Relaxed point defects in ErMn2Ge2 (I4/mmm)

Each is one defect in a periodic cell, named by the atoms that it adds and removes. Nearby atoms may have rearranged, and its site needn't be the most stable one. Unless it was free, the lattice is the bulk crystal's, which may come from another functional.

One interstitial H atom (Er2Ge4HMn4), relaxed in r2SCAN with the lattice free:
11
Lattice="4.0313 4.0313 0 4.0422 -4.0421 0 -10.1054 10.1054 -5.5447" pbc="T T T"
Ge -4.092 8.102 -4.465
Ge -0.055 8.097 -4.296
Mn -2.037 4.039 -2.825
Mn -0.028 6.047 -2.825
Mn -4.113 6.115 -2.825
Mn -2.105 8.124 -2.825
H -0.049 4.06 -2.196
Ge 1.972 2.039 -1.362
Ge 1.966 6.076 -1.262
Er 3.993 0.018 -0.047
Er 3.987 4.055 -0.034
